Relaxed surfaces of Ni3Be2Si (P-3m1)

Miller indices refer to the conventional cell with roughly a = 3.8 Å, c = 4.6 Å. A slab's termination, or an adsorbate's site, needn't be the most stable one. Unless it was free, the lattice is the bulk crystal's, which may come from another functional.

A (11-20) slab (12 Be, 18 Ni and 6 Si atoms), relaxed in PBEsol:
36
Lattice="4.6173 0 0 0 6.5174 0 0 0 23.3871" pbc="T T F"
Si 2.309 0 6.866
Be 0.788 2.167 7.033
Be 3.829 4.35 7.033
Ni 0 0 7.088
Ni 3.145 2.129 7.079
Ni 1.472 4.388 7.079
Si 2.309 3.259 8.818
Ni 1.529 1.067 8.911
Be 3.899 1.074 8.875
Ni 0 3.259 8.893
Be 0.718 5.444 8.875
Ni 3.088 5.45 8.911
Ni 3.104 2.183 10.717
Ni 1.513 4.334 10.717
Ni 0 0 10.762
Si 2.309 0 10.79
Be 0.742 2.159 10.769
Be 3.876 4.359 10.769
Be 3.876 1.1 12.618
Ni 0 3.259 12.625
Si 2.309 3.259 12.597
Be 0.742 5.417 12.618
Ni 1.513 1.076 12.67
Ni 3.104 5.442 12.67
Ni 0 0 14.494
Be 0.718 2.185 14.513
Ni 3.088 2.192 14.476
Ni 1.529 4.326 14.476
Be 3.899 4.333 14.513
Si 2.309 0 14.569
Ni 1.472 1.129 16.308
Ni 0 3.259 16.299
Ni 3.145 5.388 16.308
Be 3.829 1.092 16.354
Be 0.788 5.426 16.354
Si 2.309 3.259 16.521

A (10-12) slab (12 Be, 18 Ni and 6 Si atoms), relaxed in PBEsol:
36
Lattice="3.7628 0 0 0 7.9872 0 0 0 23.458" pbc="T T F"
Si 0 1.357 6.907
Be 0 6.631 7.048
Ni 1.881 0.058 7.088
Ni 1.881 2.655 7.116
Be 0 4.012 7.084
Ni 1.881 5.291 7.118
Ni 0 0.048 8.941
Be 1.881 1.365 8.939
Ni 0 2.657 8.921
Be 1.881 3.967 8.862
Ni 0 5.318 8.941
Si 1.881 6.671 8.868
Ni 1.881 2.656 10.744
Ni 1.881 0.007 10.775
Be 0 1.327 10.787
Si 0 3.991 10.809
Ni 1.881 5.352 10.785
Be 0 6.697 10.829
Si 1.881 1.358 12.649
Be 1.881 6.639 12.629
Ni 0 2.692 12.714
Be 1.881 4.022 12.671
Ni 0 5.341 12.683
Ni 0 7.984 12.673
Ni 1.881 0.03 14.517
Ni 1.881 2.692 14.537
Be 0 3.984 14.519
Ni 1.881 5.3 14.517
Be 0 1.381 14.596
Si 0 6.665 14.59
Ni 0 0.058 16.34
Ni 0 2.693 16.342
Be 1.881 1.336 16.374
Ni 0 5.29 16.37
Be 1.881 6.704 16.41
Si 1.881 3.991 16.551

A (10-10) slab (10 Be, 15 Ni and 5 Si atoms), relaxed in PBEsol:
30
Lattice="3.7628 0 0 0 4.6173 0 0 0 29.1873" pbc="T T F"
Be 0 0.815 7.167
Ni 0 3.204 7.221
Si 1.881 2.246 7.876
Ni 1.881 4.606 8.102
Ni 0 1.511 9.208
Be 0 3.896 9.245
Be 1.881 0.675 10.243
Ni 1.881 3.018 10.195
Ni 0 0.008 11.347
Si 0 2.325 11.357
Ni 1.881 1.509 12.416
Be 1.881 3.862 12.395
Be 0 0.745 13.511
Ni 0 3.118 13.512
Ni 1.881 0 14.594
Si 1.881 2.309 14.594
Ni 0 1.499 15.675
Be 0 3.873 15.677
Be 1.881 0.755 16.792
Ni 1.881 3.108 16.771
Si 0 2.292 17.83
Ni 0 4.609 17.84
Be 1.881 3.942 18.944
Ni 1.881 1.6 18.992
Be 0 0.721 19.942
Ni 0 3.106 19.979
Ni 1.881 0.012 21.085
Si 1.881 2.371 21.311
Ni 0 1.413 21.966
Be 0 3.802 22.021

A (10-11) slab (20 Be, 30 Ni and 10 Si atoms), relaxed in PBEsol:
60
Lattice="5.9564 0 0 -2.3771 7.1404 0 0 0 27.292" pbc="T T F"
Ni 3.407 7.078 7.268
Be 4.131 1.349 7.63
Be 2.945 4.959 7.637
Ni 1.184 6.319 7.998
Si 1.801 0.592 8.116
Ni 2.33 2.774 8.097
Si 0.556 4.152 8.218
Ni 0.014 1.981 8.76
Ni -1.147 5.57 8.76
Be 4.195 3.382 9.025
Be 2.915 6.914 9.267
Ni 3.549 1.218 9.697
Ni 2.396 4.726 9.705
Be 0.657 6.156 10.146
Be 1.799 2.591 10.203
Ni 1.251 0.412 10.506
Ni 0.018 3.973 10.51
Si -0.58 1.778 10.968
Si -1.77 5.368 10.973
Ni 3.583 3.174 11.405
Ni 2.377 6.737 11.423
Be 2.956 0.989 11.883
Be 1.763 4.544 11.871
Ni 1.185 2.378 12.327
Ni 0.01 5.948 12.303
Be 0.643 0.208 12.751
Be -0.557 3.784 12.771
Ni 4.801 1.595 13.21
Ni 3.607 5.17 13.214
Si 2.999 2.979 13.633
Si 1.796 6.549 13.659
Ni 2.371 0.793 14.082
Ni 1.188 4.358 14.078
Be 0.573 2.179 14.541
Be -0.604 5.744 14.521
Ni 0.03 0.01 14.965
Ni -1.172 3.58 14.989
Be 4.216 1.398 15.409
Be 3.032 4.984 15.421
Ni 2.418 2.791 15.869
Ni 1.212 6.354 15.887
Si 1.796 0.61 16.324
Si 0.608 4.16 16.319
Ni -0.035 1.976 16.786
Ni -1.179 5.555 16.782
Be 4.138 3.372 17.146
Be 2.996 6.937 17.089
Ni 3.623 1.17 17.595
Ni 2.399 4.802 17.587
Be 1.88 2.614 18.025
Be 0.6 6.146 18.267
Ni 1.202 0.407 18.532
Ni -0.014 3.958 18.532
Si -1.717 5.376 19.074
Si -0.586 1.795 19.176
Ni 2.465 6.754 19.195
Ni 3.611 3.209 19.294
Be 3.041 1.039 19.662
Be 1.85 4.569 19.655
Ni 1.388 2.45 20.024
